Relaxed point defects in GeAsSe (Pnna)

Each is one defect in a periodic cell, named by the atoms that it adds and removes. Nearby atoms may have rearranged, and its site needn't be the most stable one. Unless it was free, the lattice is the bulk crystal's, which may come from another functional.

One interstitial Ge atom (As16Ge17Se16, charge -2), loosely relaxed in r2SCAN+rVV10:
49
Lattice="10.1708 0 0 0 10.188 0 0 0 11.9067" pbc="T T T"
Se 1.499 2.684 0.812
Ge 3.07 0.85 1.09
Se 7.18 1.558 1.408
Se 0.429 8.454 1.398
As 9.581 4.415 1.462
Se 5.452 8.589 1.532
As 3.042 5.909 1.629
As 4.764 4.186 1.708
As 7.82 6.167 1.667
Ge 1.485 10.124 2.738
Ge 8.752 2.58 2.882
Ge 3.724 2.329 2.955
Ge 1.24 4.998 3.039
Ge 6.394 10.183 3.027
Ge 9.146 7.63 3.066
Ge 4.013 7.59 3.172
Ge 6.371 5.104 3.296
As 9.967 0.945 4.293
Se 2.123 3.331 4.474
As 8.203 9.377 4.475
As 2.917 9.237 4.61
As 4.753 0.829 4.681
Se 7.459 3.519 4.667
Se 0.382 6.546 4.653
Se 5.445 6.643 4.82
Se 4.814 3.541 7.109
Se 2.974 6.799 7.163
Se 9.934 3.443 7.321
Se 8.099 6.648 7.269
As 7.268 0.838 7.392
As 2.188 0.888 7.51
As 0.441 9.309 7.474
As 5.533 9.251 7.458
Ge 3.821 5.1 8.605
Ge 6.188 2.558 8.778
Ge 8.979 5.05 8.765
Ge 1.538 7.615 8.879
Ge 6.641 7.605 8.911
Ge 8.913 0.035 9.047
Ge 1.131 2.503 9.048
Ge 3.871 10.154 9.059
As 7.241 4.199 10.295
As 5.502 5.927 10.26
As 0.467 5.951 10.346
As 2.265 4.246 10.404
Se 4.78 1.628 10.485
Se 8.046 8.598 10.546
Se 2.935 8.589 10.566
Se 9.863 1.499 10.663

One interstitial Ge atom (As16Ge17Se16, charge +1, atomic moments summing to 0.5 μB), loosely relaxed in r2SCAN+rVV10:
49
Lattice="10.1708 0 0 0 10.188 0 0 0 11.9067" pbc="T T T"
Ge 4.088 0.293 0.652
Se 7.375 1.485 1.337
Se 0.292 8.62 1.296
Se 1.891 1.836 1.383
Se 5.803 8.342 1.392
As 4.755 4.163 1.516
As 2.994 5.88 1.463
As 9.805 4.179 1.611
As 8.058 5.956 1.613
Ge 1.186 0.014 2.794
Ge 4.074 7.539 2.911
Ge 6.485 10.124 2.879
Ge 8.7 2.526 3.031
Ge 3.607 2.568 2.984
Ge 9.162 7.621 3.041
Ge 1.332 5.083 3.154
Ge 6.365 5.064 3.174
As 4.68 0.824 4.344
As 2.94 9.262 4.255
As 9.805 0.893 4.492
As 8.095 9.277 4.532
Se 0.482 6.702 4.648
Se 7.224 3.448 4.656
Se 2.278 3.562 4.693
Se 5.363 6.6 4.665
Se 9.738 3.506 7.213
Se 2.937 6.704 7.25
Se 7.901 6.659 7.223
Se 4.754 3.483 7.276
As 2.078 0.871 7.409
As 0.348 9.264 7.438
As 7.211 0.869 7.513
As 5.441 9.314 7.481
Ge 3.795 5.088 8.734
Ge 8.858 5.104 8.712
Ge 0.99 2.549 8.861
Ge 6.212 2.594 8.926
Ge 1.475 7.642 8.888
Ge 6.537 7.642 8.911
Ge 3.712 0.001 9.019
Ge 8.894 10.155 9.073
As 2.064 4.244 10.294
As 0.348 5.987 10.29
As 5.432 5.985 10.344
As 7.206 4.284 10.391
Se 9.77 1.595 10.546
Se 4.482 1.743 10.479
Se 7.981 8.573 10.56
Se 2.827 8.72 10.645

One interstitial Ge atom (As16Ge17Se16, charge +3, atomic moments summing to 0.7 μB), relaxed in r2SCAN+rVV10:
49
Lattice="10.1708 0 0 0 10.188 0 0 0 11.9067" pbc="T T T"
Ge 3.601 10.12 0.253
Se 5.442 8.621 1.346
Se 0.444 8.663 1.313
Se 7.251 1.599 1.353
Se 2.081 1.748 1.515
As 8.109 5.918 1.5
As 4.725 4.22 1.597
As 9.833 4.173 1.621
As 2.954 5.919 1.561
Ge 1.205 0.001 2.95
Ge 6.388 0.051 2.895
Ge 9.179 7.617 2.925
Ge 8.641 2.57 3.04
Ge 6.422 5.126 3.145
Ge 3.967 7.587 3.055
Ge 3.693 2.644 3.164
Ge 1.29 5.105 3.215
As 8.026 9.22 4.41
As 4.7 0.863 4.503
As 9.684 0.88 4.484
As 2.923 9.296 4.477
Se 5.545 6.765 4.613
Se 2.189 3.545 4.75
Se 7.25 3.557 4.695
Se 0.387 6.73 4.656
Se 7.984 6.638 7.244
Se 2.932 6.662 7.214
Se 4.715 3.433 7.296
Se 9.771 3.488 7.261
As 2.045 0.903 7.358
As 0.322 9.302 7.448
As 5.618 9.308 7.371
As 7.323 0.914 7.497
Ge 3.811 5.075 8.748
Ge 3.819 -0.001 8.769
Ge 8.868 5.064 8.757
Ge 1.35 7.532 8.76
Ge 1.036 2.55 8.914
Ge 6.247 2.594 8.893
Ge 6.594 7.626 8.899
Ge 8.91 10.175 9.143
As 2.113 4.253 10.342
As 5.465 5.969 10.333
Se 3.126 8.427 10.275
Se 4.468 1.62 10.448
As 7.205 4.246 10.422
As 0.362 5.966 10.351
Se 9.869 1.555 10.616
Se 7.946 8.602 10.599

One interstitial Ge atom (As16Ge17Se16, charge -1, atomic moments summing to 0.6 μB), loosely relaxed in r2SCAN+rVV10:
49
Lattice="10.1708 0 0 0 10.188 0 0 0 11.9067" pbc="T T T"
Se 1.678 2.522 0.965
Ge 3.17 0.566 1.079
Se 0.347 8.404 1.346
Se 7.168 1.52 1.397
As 9.652 4.298 1.493
Se 5.516 8.468 1.534
As 3.024 5.89 1.625
As 4.743 4.15 1.652
As 7.852 6.027 1.654
Ge 1.485 9.969 2.728
Ge 3.535 2.406 2.865
Ge 8.745 2.497 2.899
Ge 9.085 7.589 3.037
Ge 6.364 10.146 3.003
Ge 1.231 5.015 3.099
Ge 4.053 7.496 3.178
Ge 6.361 4.998 3.285
As 9.97 0.852 4.268
As 8.164 9.338 4.471
As 4.611 0.756 4.566
Se 2.13 3.376 4.554
As 2.89 9.099 4.609
Se 7.431 3.423 4.675
Se 0.353 6.578 4.652
Se 5.46 6.539 4.824
Se 4.809 3.576 7.148
Se 2.979 6.827 7.206
Se 9.934 3.541 7.276
Se 8.098 6.741 7.26
As 7.31 0.925 7.432
As 5.556 9.36 7.436
As 2.194 0.954 7.515
As 0.453 9.376 7.497
Ge 3.855 5.155 8.637
Ge 8.983 5.134 8.739
Ge 6.209 2.629 8.818
Ge 1.551 7.693 8.906
Ge 6.641 7.69 8.897
Ge 1.123 2.602 9.001
Ge 3.896 0.056 9.056
Ge 8.93 0.071 9.083
As 7.262 4.286 10.302
As 0.47 6.014 10.333
As 5.516 6.009 10.272
As 2.261 4.323 10.364
Se 4.793 1.697 10.505
Se 9.802 1.653 10.611
Se 2.983 8.668 10.579
Se 8.021 8.663 10.573

One interstitial As atom (As17Ge16Se16, charge +1), loosely relaxed in r2SCAN+rVV10:
49
Lattice="10.1708 0 0 0 10.188 0 0 0 11.9067" pbc="T T T"
As 4.079 0.384 0.794
Se 5.839 8.561 1.338
Se 0.325 8.734 1.334
Se 7.411 1.666 1.433
Se 1.92 1.967 1.446
As 4.812 4.236 1.539
As 3.055 5.961 1.475
As 8.117 6.058 1.648
As 9.865 4.28 1.679
Ge 1.218 0.127 2.835
Ge 6.535 0.072 2.936
Ge 4.13 7.676 2.861
Ge 3.671 2.655 3.024
Ge 8.758 2.65 3.131
Ge 9.205 7.737 3.08
Ge 1.413 5.196 3.201
Ge 6.414 5.158 3.189
As 2.988 9.35 4.261
As 4.724 0.923 4.411
As 9.862 0.989 4.56
Se 5.434 6.763 4.621
As 8.132 9.377 4.589
Se 7.264 3.592 4.733
Se 2.359 3.679 4.743
Se 0.524 6.804 4.681
Se 2.914 6.516 7.221
Se 7.82 6.514 7.224
Se 9.675 3.385 7.264
As 2.041 0.784 7.422
As 0.302 9.185 7.394
Se 4.687 3.277 7.472
As 5.42 9.228 7.5
As 7.172 0.801 7.601
Ge 8.775 4.986 8.746
Ge 3.737 4.989 8.816
Ge 1.426 7.513 8.793
Ge 0.95 2.446 8.905
Ge 6.497 7.536 8.915
Ge 3.652 10.039 9.021
Ge 6.181 2.446 9.12
Ge 8.895 10.039 9.089
As 1.982 4.17 10.345
As 0.288 5.927 10.265
As 5.378 5.929 10.396
As 7.154 4.227 10.492
Se 8.001 8.424 10.543
Se 2.731 8.493 10.53
Se 4.35 1.539 10.623
Se 9.768 1.456 10.594

One interstitial As atom (As17Ge16Se16, charge +3), loosely relaxed in r2SCAN+rVV10:
49
Lattice="10.1708 0 0 0 10.188 0 0 0 11.9067" pbc="T T T"
As 3.814 0.005 0.425
Se 7.333 1.513 1.306
Se 1.911 1.789 1.33
Se 5.723 8.371 1.306
Se 0.296 8.629 1.273
As 4.739 4.192 1.524
As 2.956 5.875 1.47
As 9.789 4.174 1.595
As 8.038 5.946 1.594
Ge 1.159 0.011 2.797
Ge 6.463 10.126 2.816
Ge 4.035 7.53 2.915
Ge 8.64 2.549 3.025
Ge 3.599 2.588 2.971
Ge 9.172 7.599 3.008
Ge 1.3 5.077 3.16
Ge 6.357 5.071 3.183
As 4.671 0.819 4.28
As 2.923 9.261 4.251
As 9.735 0.877 4.456
As 8.05 9.241 4.461
Se 0.469 6.702 4.65
Se 5.402 6.665 4.645
Se 2.237 3.508 4.668
Se 7.196 3.462 4.679
Se 9.807 3.552 7.245
Se 7.923 6.631 7.219
As 2.067 0.943 7.392
Se 4.649 3.411 7.444
Se 2.991 6.807 7.429
As 5.57 9.327 7.392
As 7.283 0.932 7.496
As 0.366 9.326 7.479
Ge 8.875 5.112 8.741
Ge 3.814 0.041 8.835
Ge 1.018 2.591 8.923
Ge 6.3 2.622 8.95
Ge 3.801 5.106 8.896
Ge 1.332 7.615 8.907
Ge 6.577 7.64 8.898
Ge 8.899 0.014 9.107
As 2.054 4.276 10.416
As 0.313 5.998 10.421
As 5.51 5.995 10.405
Se 4.45 1.663 10.519
As 7.26 4.283 10.466
Se 3.18 8.576 10.486
Se 9.789 1.612 10.585
Se 7.991 8.597 10.558

One interstitial As atom (As17Ge16Se16, charge -1), loosely relaxed in r2SCAN+rVV10:
49
Lattice="10.1708 0 0 0 10.188 0 0 0 11.9067" pbc="T T T"
Se 1.48 2.728 0.835
As 2.95 0.935 1.291
Se 7.173 1.533 1.367
Se 0.472 8.443 1.417
As 9.577 4.418 1.468
Se 5.419 8.579 1.501
As 3.023 5.891 1.632
As 7.834 6.171 1.639
As 4.739 4.155 1.7
Ge 8.724 2.572 2.843
Ge 1.448 10.058 2.86
Ge 6.398 10.158 2.986
Ge 3.752 2.373 3.08
Ge 1.224 5 3.061
Ge 9.153 7.621 3.076
Ge 4.016 7.564 3.165
Ge 6.373 5.094 3.271
As 9.929 0.972 4.313
Se 2.081 3.317 4.511
As 8.189 9.371 4.465
Se 7.438 3.496 4.639
As 2.959 9.216 4.641
As 4.789 0.807 4.683
Se 0.361 6.53 4.681
Se 5.46 6.626 4.804
Se 4.827 3.527 7.133
Se 2.984 6.8 7.146
Se 8.062 6.649 7.24
Se 9.887 3.429 7.294
As 7.268 0.84 7.433
As 0.447 9.313 7.42
As 2.203 0.882 7.499
As 5.548 9.244 7.468
Ge 3.865 5.132 8.579
Ge 8.962 5.058 8.729
Ge 6.196 2.559 8.826
Ge 1.546 7.647 8.847
Ge 6.668 7.621 8.919
Ge 8.952 0.019 9.032
Ge 1.135 2.523 8.994
Ge 3.89 10.165 9.057
As 7.266 4.206 10.315
As 2.28 4.289 10.298
As 5.523 5.931 10.253
As 0.476 5.964 10.28
Se 4.773 1.631 10.504
Se 2.947 8.593 10.544
Se 8.093 8.594 10.547
Se 9.887 1.507 10.622

One interstitial As atom (As17Ge16Se16, charge -3), relaxed in r2SCAN+rVV10:
49
Lattice="10.1708 0 0 0 10.188 0 0 0 11.9067" pbc="T T T"
As 1.04 2.833 0.887
As 9.282 4.742 0.937
Se 2.715 1.165 1.431
Se 7.205 1.541 1.362
As 7.648 6.498 1.386
Se 0.483 8.621 1.4
Se 5.21 8.767 1.41
As 3.016 5.97 1.485
As 4.693 4.192 1.566
Ge 1.113 4.827 2.56
Ge 8.84 2.678 2.801
Ge 6.377 0.006 2.93
Ge 6.389 5.177 3.044
Ge 9.116 7.658 2.957
Ge 1.289 10.148 3.036
Ge 3.93 7.626 3.083
Ge 3.783 2.556 3.191
Se 0.228 6.332 4.393
As 9.711 0.932 4.494
Se 2.053 3.487 4.455
Se 7.251 3.575 4.523
As 8.081 9.269 4.466
As 4.761 0.846 4.637
Se 5.47 6.675 4.613
As 2.931 9.25 4.637
Se 3.188 6.986 7.057
Se 4.675 3.534 7.257
Se 8.088 6.534 7.342
As 0.523 9.45 7.256
As 7.222 0.913 7.418
As 5.509 9.253 7.432
As 2.216 1.043 7.495
Se 9.963 3.588 7.476
Ge 3.598 5.213 8.667
Ge 1.382 7.53 8.671
Ge 6.102 2.567 8.857
Ge 6.603 7.59 8.878
Ge 8.97 10.18 8.858
Ge 8.936 5.064 9.02
Ge 3.81 10.125 9.023
Ge 1.119 2.517 9.145
As 5.416 5.989 10.268
As 7.091 4.21 10.407
Se 2.803 8.564 10.433
Se 8.1 8.597 10.422
Se 4.815 1.457 10.544
Se 9.749 1.43 10.594
As 2.129 4.151 10.729
As 0.347 5.874 10.754

One interstitial As atom (As17Ge16Se16, charge +2, atomic moments summing to 0.6 μB), loosely relaxed in r2SCAN+rVV10:
49
Lattice="10.1708 0 0 0 10.188 0 0 0 11.9067" pbc="T T T"
As 4.014 0.361 0.646
Se 7.391 1.529 1.321
Se 5.79 8.415 1.311
Se 0.327 8.655 1.276
Se 1.955 1.867 1.401
As 4.759 4.194 1.537
As 2.998 5.906 1.466
As 9.832 4.201 1.623
As 8.083 5.971 1.578
Ge 1.199 0.026 2.808
Ge 6.504 10.156 2.843
Ge 4.094 7.582 2.875
Ge 8.694 2.561 3.039
Ge 9.176 7.652 3.003
Ge 3.63 2.65 3.065
Ge 1.341 5.135 3.173
Ge 6.395 5.104 3.162
As 4.709 0.845 4.331
As 2.967 9.28 4.25
As 9.798 0.908 4.484
As 8.088 9.289 4.497
Se 5.42 6.683 4.624
Se 0.468 6.753 4.647
Se 7.228 3.493 4.663
Se 2.264 3.605 4.731
Se 9.715 3.474 7.234
Se 2.923 6.628 7.237
Se 7.856 6.59 7.215
As 2.063 0.865 7.4
Se 4.701 3.372 7.411
As 0.344 9.26 7.405
As 7.228 0.858 7.534
As 5.474 9.292 7.456
Ge 8.822 5.067 8.727
Ge 3.767 5.067 8.8
Ge 1.429 7.586 8.819
Ge 0.982 2.536 8.88
Ge 6.53 7.609 8.908
Ge 6.258 2.555 8.994
Ge 3.708 10.122 8.951
Ge 8.919 10.124 9.076
As 2.022 4.24 10.336
As 0.318 5.989 10.293
As 5.417 5.981 10.38
Se 4.372 1.675 10.513
As 7.19 4.277 10.455
Se 8.004 8.529 10.54
Se 2.866 8.564 10.509
Se 9.795 1.547 10.565

One interstitial As atom (As17Ge16Se16, charge -2, atomic moments summing to 0.6 μB), loosely relaxed in r2SCAN+rVV10:
49
Lattice="10.1708 0 0 0 10.188 0 0 0 11.9067" pbc="T T T"
As 1.009 2.821 0.94
As 9.254 4.762 1.066
Se 7.164 1.543 1.268
As 7.622 6.502 1.447
Se 0.459 8.632 1.387
Se 5.229 8.755 1.425
Se 2.689 1.164 1.464
As 3.012 5.951 1.482
As 4.699 4.182 1.607
Ge 8.88 2.631 2.6
Ge 1.115 4.868 2.613
Ge 6.376 0.043 2.906
Ge 9.114 7.689 2.979
Ge 1.296 10.109 3.047
Ge 6.371 5.183 3.109
Ge 3.927 7.614 3.082
Ge 3.745 2.562 3.212
Se 0.28 6.426 4.425
As 8.087 9.342 4.447
As 9.748 0.979 4.452
Se 2.038 3.509 4.492
Se 7.453 3.608 4.45
As 4.76 0.851 4.627
As 2.943 9.244 4.64
Se 5.407 6.665 4.674
Se 4.741 3.522 7.209
Se 2.933 6.731 7.19
Se 8.053 6.561 7.293
As 0.489 9.413 7.275
As 7.211 0.881 7.402
Se 9.889 3.519 7.404
As 2.199 0.996 7.477
As 5.506 9.255 7.463
Ge 3.741 5.096 8.713
Ge 1.377 7.631 8.827
Ge 6.134 2.549 8.863
Ge 8.926 5.063 8.916
Ge 6.611 7.589 8.89
Ge 8.942 10.176 8.898
Ge 3.809 10.148 9.032
Ge 1.089 2.511 9.078
As 5.459 5.975 10.311
As 7.156 4.203 10.399
Se 4.748 1.539 10.527
As 0.387 5.943 10.549
Se 2.876 8.584 10.505
Se 8.091 8.581 10.455
Se 9.789 1.435 10.602
As 2.133 4.192 10.57

One interstitial Se atom (As16Ge16Se17, charge +2), relaxed in r2SCAN+rVV10:
49
Lattice="10.1708 0 0 0 10.188 0 0 0 11.9067" pbc="T T T"
Se 1.479 3.355 0.353
Se 2.913 0.897 1.345
Se 7.229 1.526 1.272
Se 0.459 8.516 1.398
As 9.76 4.478 1.464
As 4.726 4.189 1.586
As 3.022 5.98 1.569
As 7.566 6.579 1.602
Se 5.719 8.414 1.561
Ge 8.797 2.563 2.722
Ge 1.458 10.053 2.889
Ge 6.51 0.054 2.993
Ge 3.737 2.447 3.013
Ge 1.287 5.149 3.118
Ge 9.131 7.765 3.083
Ge 6.31 5.159 3.193
Ge 4.035 7.543 3.174
As 9.977 1.074 4.299
Se 2.075 3.359 4.462
Se 7.544 3.624 4.474
As 8.235 9.49 4.54
As 4.786 0.866 4.582
As 3.023 9.236 4.615
Se 0.266 6.583 4.691
Se 5.307 6.499 4.846
Se 7.774 6.616 7.145
Se 9.684 3.495 7.181
Se 4.635 3.467 7.298
Se 2.749 6.533 7.264
As 2.12 0.914 7.446
As 7.136 0.875 7.447
As 0.386 9.326 7.37
As 5.395 9.302 7.493
Ge 8.729 5.096 8.642
Ge 0.846 2.469 8.837
Ge 3.865 5.119 8.762
Ge 6.492 7.617 8.881
Ge 1.412 7.7 8.862
Ge 6.096 2.522 8.951
Ge 8.838 10.14 8.961
Ge 3.744 0.022 9.092
As 1.766 4.384 10.079
As 0.09 6.178 10.252
As 7.177 4.221 10.356
As 5.446 5.979 10.398
Se 9.703 1.479 10.535
Se 8.056 8.486 10.462
Se 2.84 8.583 10.545
Se 4.638 1.618 10.59

One interstitial Se atom (As16Ge16Se17, charge +4), loosely relaxed in r2SCAN+rVV10:
49
Lattice="10.1708 0 0 0 10.188 0 0 0 11.9067" pbc="T T T"
Se 1.451 5.595 0.158
Se 5.559 8.547 1.184
Se 0.291 8.615 1.307
Se 7.178 1.665 1.393
Se 2.023 1.684 1.454
As 4.92 3.863 1.566
As 8.159 5.849 1.565
As 9.898 4.097 1.871
As 3.179 5.617 1.877
Ge 4.134 7.681 2.848
Ge 1.219 10.137 2.843
Ge 6.359 10.112 2.786
Ge 9.155 7.567 3.001
Ge 3.616 2.414 3.09
Ge 6.461 4.99 3.142
Ge 8.635 2.382 3.159
Ge 1.352 5.004 3.49
As 4.681 0.703 4.445
As 2.912 9.163 4.367
As 7.956 9.172 4.422
As 9.729 0.706 4.532
Se 5.382 6.563 4.546
Se 0.427 6.737 4.745
Se 7.298 3.492 4.768
Se 2.375 3.439 4.868
Se 7.648 6.59 7.058
Se 3.044 6.793 7.052
Se 9.83 3.458 7.253
As 0.435 9.585 7.337
Se 4.719 3.473 7.358
As 2.249 1.065 7.532
As 5.501 9.387 7.517
As 7.221 0.986 7.578
Ge 8.575 5.014 8.502
Ge 4.005 5.306 8.603
Ge 1.56 7.852 8.595
Ge 6.557 7.673 8.908
Ge 0.947 2.486 9.027
Ge 3.822 0.03 9.148
Ge 8.929 0.06 9.084
Ge 6.077 2.543 9.113
As 1.884 4.629 9.845
As 0.089 6.304 9.76
As 7.192 4.304 10.414
As 5.445 6.055 10.414
Se 8.193 8.464 10.463
Se 2.791 8.561 10.49
Se 4.645 1.566 10.732
Se 9.752 1.601 10.715

One interstitial Se atom (As16Ge16Se17, charge -2), loosely relaxed in r2SCAN+rVV10:
49
Lattice="10.1708 0 0 0 10.188 0 0 0 11.9067" pbc="T T T"
Se 3.832 10.183 1.039
Se 1.85 1.797 1.278
As 4.666 4.337 1.349
Se 0.281 8.675 1.329
As 2.935 6.066 1.449
Se 7.161 1.519 1.479
As 9.754 4.201 1.53
As 8.014 6.041 1.583
Se 5.716 8.463 1.571
Ge 1.277 0.053 2.819
Ge 3.78 2.444 2.884
Ge 8.664 2.556 2.997
Ge 9.144 7.674 3.042
Ge 1.335 5.067 3.059
Ge 6.267 5.097 3.058
Ge 3.983 7.601 3.062
Ge 6.38 10.185 3.173
As 9.844 0.988 4.463
As 2.872 9.266 4.486
Se 2.253 3.531 4.552
Se 7.238 3.574 4.607
Se 0.412 6.618 4.603
As 8.179 9.328 4.595
Se 5.325 6.523 4.697
As 4.648 0.72 4.791
Se 4.768 3.619 7.197
Se 9.793 3.563 7.218
Se 2.978 6.601 7.225
As 5.504 9.341 7.219
Se 7.873 6.664 7.291
As 2.098 0.898 7.387
As 7.256 0.876 7.387
As 0.374 9.276 7.353
Ge 8.842 5.103 8.74
Ge 6.17 2.564 8.798
Ge 3.867 5.086 8.829
Ge 1.501 7.624 8.776
Ge 1.026 2.557 8.852
Ge 3.839 10.183 8.886
Ge 6.437 7.689 8.999
Ge 8.889 10.133 9
As 2.081 4.227 10.327
As 0.383 6.004 10.259
Se 4.762 1.566 10.412
As 7.27 4.12 10.362
Se 2.858 8.651 10.427
Se 9.792 1.555 10.491
As 5.531 5.853 10.496
Se 8.122 8.555 10.568

One interstitial Se atom (As16Ge16Se17, charge -4), loosely relaxed in r2SCAN+rVV10:
49
Lattice="10.1708 0 0 0 10.188 0 0 0 11.9067" pbc="T T T"
Se 3.65 0.257 0.954
Se 1.872 2.169 0.956
Se 0.389 8.717 1.372
Se 7.046 1.569 1.535
As 4.635 4.247 1.456
As 9.726 4.206 1.469
As 2.942 6.007 1.53
As 7.985 6.042 1.5
Se 5.551 8.519 1.566
Ge 1.49 0.179 2.827
Ge 3.567 2.394 2.875
Ge 9.123 7.729 2.938
Ge 8.72 2.492 2.981
Ge 6.328 5.059 3.036
Ge 1.244 5.062 3.066
Ge 3.953 7.562 3.15
Ge 6.258 0.009 3.191
As 9.785 0.87 4.488
As 8.099 9.313 4.519
Se 2.087 3.522 4.587
Se 7.353 3.586 4.597
Se 0.297 6.629 4.575
Se 5.444 6.522 4.675
As 2.782 9.07 4.668
As 4.518 0.663 4.856
Se 4.836 3.641 7.126
Se 3.072 6.722 7.083
As 5.568 9.4 7.123
Se 9.813 3.535 7.316
As 2.066 0.884 7.402
As 7.341 0.876 7.378
Se 7.945 6.686 7.407
As 0.36 9.252 7.414
Ge 6.213 2.572 8.741
Ge 3.887 5.129 8.747
Ge 1.584 7.574 8.734
Ge 8.907 5.107 8.847
Ge 3.88 10.16 8.808
Ge 1.051 2.51 8.941
Ge 6.392 7.695 9.049
Ge 8.865 10.089 9.062
Se 4.792 1.55 10.339
As 0.519 5.977 10.298
As 7.284 4.098 10.383
As 2.205 4.165 10.365
Se 2.952 8.606 10.374
As 5.561 5.805 10.494
Se 9.806 1.48 10.553
Se 8.084 8.533 10.645

One interstitial Se atom (As16Ge16Se17, charge +3, atomic moments summing to 0.6 μB), loosely relaxed in r2SCAN+rVV10:
49
Lattice="10.1708 0 0 0 10.188 0 0 0 11.9067" pbc="T T T"
Se 1.534 3.381 0.323
Se 2.911 0.905 1.345
Se 7.207 1.53 1.266
As 9.78 4.451 1.421
Se 0.463 8.494 1.409
As 4.724 4.186 1.607
As 3.018 5.972 1.625
As 7.554 6.589 1.631
Se 5.72 8.394 1.577
Ge 8.806 2.553 2.692
Ge 1.449 10.064 2.871
Ge 6.511 0.054 2.997
Ge 3.737 2.442 3.024
Ge 1.269 5.118 3.132
Ge 9.128 7.764 3.111
Ge 6.31 5.152 3.212
Ge 4.047 7.553 3.214
As 9.994 1.092 4.29
Se 2.046 3.315 4.465
Se 7.557 3.602 4.457
As 8.236 9.507 4.544
As 4.804 0.884 4.597
As 3.026 9.277 4.605
Se 0.238 6.538 4.707
Se 5.295 6.474 4.876
Se 9.686 3.502 7.148
Se 7.756 6.626 7.131
Se 4.613 3.457 7.286
Se 2.745 6.534 7.252
As 2.122 0.916 7.443
As 0.381 9.341 7.374
As 7.153 0.86 7.465
As 5.406 9.3 7.508
Ge 8.733 5.104 8.613
Ge 0.847 2.497 8.814
Ge 3.872 5.124 8.75
Ge 1.412 7.704 8.849
Ge 6.078 2.52 8.933
Ge 6.499 7.608 8.896
Ge 8.85 10.128 8.985
Ge 3.743 0.026 9.093
As 1.779 4.406 10.059
As 0.083 6.191 10.236
As 7.175 4.219 10.317
As 5.443 5.971 10.409
Se 9.651 1.564 10.52
Se 8.084 8.46 10.479
Se 2.842 8.576 10.539
Se 4.649 1.613 10.596

One interstitial Se atom (As16Ge16Se17, charge +1, atomic moments summing to 0.6 μB), relaxed in r2SCAN+rVV10:
49
Lattice="10.1708 0 0 0 10.188 0 0 0 11.9067" pbc="T T T"
Se 1.425 2.949 0.695
Se 7.168 1.609 1.303
Se 0.442 8.559 1.339
Se 2.872 1.036 1.361
Se 5.459 8.601 1.418
As 9.623 4.457 1.545
As 4.702 4.214 1.618
As 2.976 5.957 1.584
As 7.816 6.238 1.554
Ge 6.386 0.035 2.895
Ge 8.653 2.615 2.853
Ge 1.363 10.089 2.876
Ge 9.119 7.716 3.004
Ge 3.758 2.524 3.13
Ge 1.226 5.148 3.121
Ge 4.019 7.62 3.073
Ge 6.337 5.165 3.202
As 9.853 1.028 4.314
As 8.124 9.425 4.432
Se 2.041 3.392 4.507
As 4.761 0.838 4.596
Se 7.363 3.576 4.61
As 2.953 9.255 4.558
Se 0.306 6.678 4.67
Se 5.399 6.668 4.75
Se 4.714 3.503 7.184
Se 9.759 3.495 7.218
Se 2.835 6.674 7.192
Se 7.915 6.66 7.209
As 7.168 0.864 7.413
As 0.372 9.295 7.416
As 2.102 0.887 7.451
As 5.432 9.284 7.464
Ge 3.844 5.124 8.642
Ge 8.838 5.092 8.698
Ge 0.945 2.494 8.89
Ge 6.121 2.549 8.867
Ge 6.536 7.628 8.897
Ge 1.449 7.65 8.877
Ge 3.769 0.004 9.048
Ge 8.832 10.159 8.985
As 2.042 4.269 10.202
As 7.178 4.23 10.32
As 0.303 6.01 10.303
As 5.431 5.962 10.315
Se 9.704 1.516 10.528
Se 4.665 1.634 10.509
Se 2.882 8.588 10.536
Se 7.987 8.574 10.52

One interstitial Se atom (As16Ge16Se17, charge -1, atomic moments summing to 0.6 μB), loosely relaxed in r2SCAN+rVV10:
49
Lattice="10.1708 0 0 0 10.188 0 0 0 11.9067" pbc="T T T"
Se 3.83 0.02 1.036
Se 1.829 1.81 1.306
Se 0.304 8.622 1.326
Se 7.217 1.531 1.417
As 4.715 4.262 1.464
As 2.976 5.988 1.493
Se 5.688 8.455 1.507
As 9.766 4.198 1.553
As 8.003 6.012 1.599
Ge 1.26 0.018 2.816
Ge 3.683 2.457 2.909
Ge 8.686 2.529 2.997
Ge 9.139 7.653 3.037
Ge 1.323 5.064 3.105
Ge 6.315 5.075 3.147
Ge 4.012 7.583 3.063
Ge 6.407 10.186 3.061
As 9.83 0.94 4.472
As 2.897 9.281 4.46
As 4.66 0.793 4.626
Se 2.252 3.516 4.597
Se 7.285 3.525 4.646
Se 0.415 6.638 4.626
As 8.136 9.313 4.56
Se 5.363 6.558 4.723
Se 4.758 3.601 7.144
Se 9.805 3.513 7.214
Se 2.93 6.652 7.188
Se 7.952 6.665 7.237
As 2.128 0.891 7.427
As 7.223 0.869 7.401
As 0.374 9.306 7.382
As 5.48 9.304 7.393
Ge 3.826 5.095 8.72
Ge 8.878 5.087 8.712
Ge 6.134 2.582 8.79
Ge 1.485 7.64 8.796
Ge 1.037 2.55 8.88
Ge 6.545 7.647 8.916
Ge 3.809 0.009 9.005
Ge 8.883 10.185 9.011
As 2.111 4.246 10.307
As 7.221 4.196 10.307
As 0.386 5.996 10.257
As 5.485 5.934 10.351
Se 4.743 1.632 10.456
Se 9.781 1.584 10.527
Se 2.81 8.644 10.49
Se 8.05 8.584 10.535
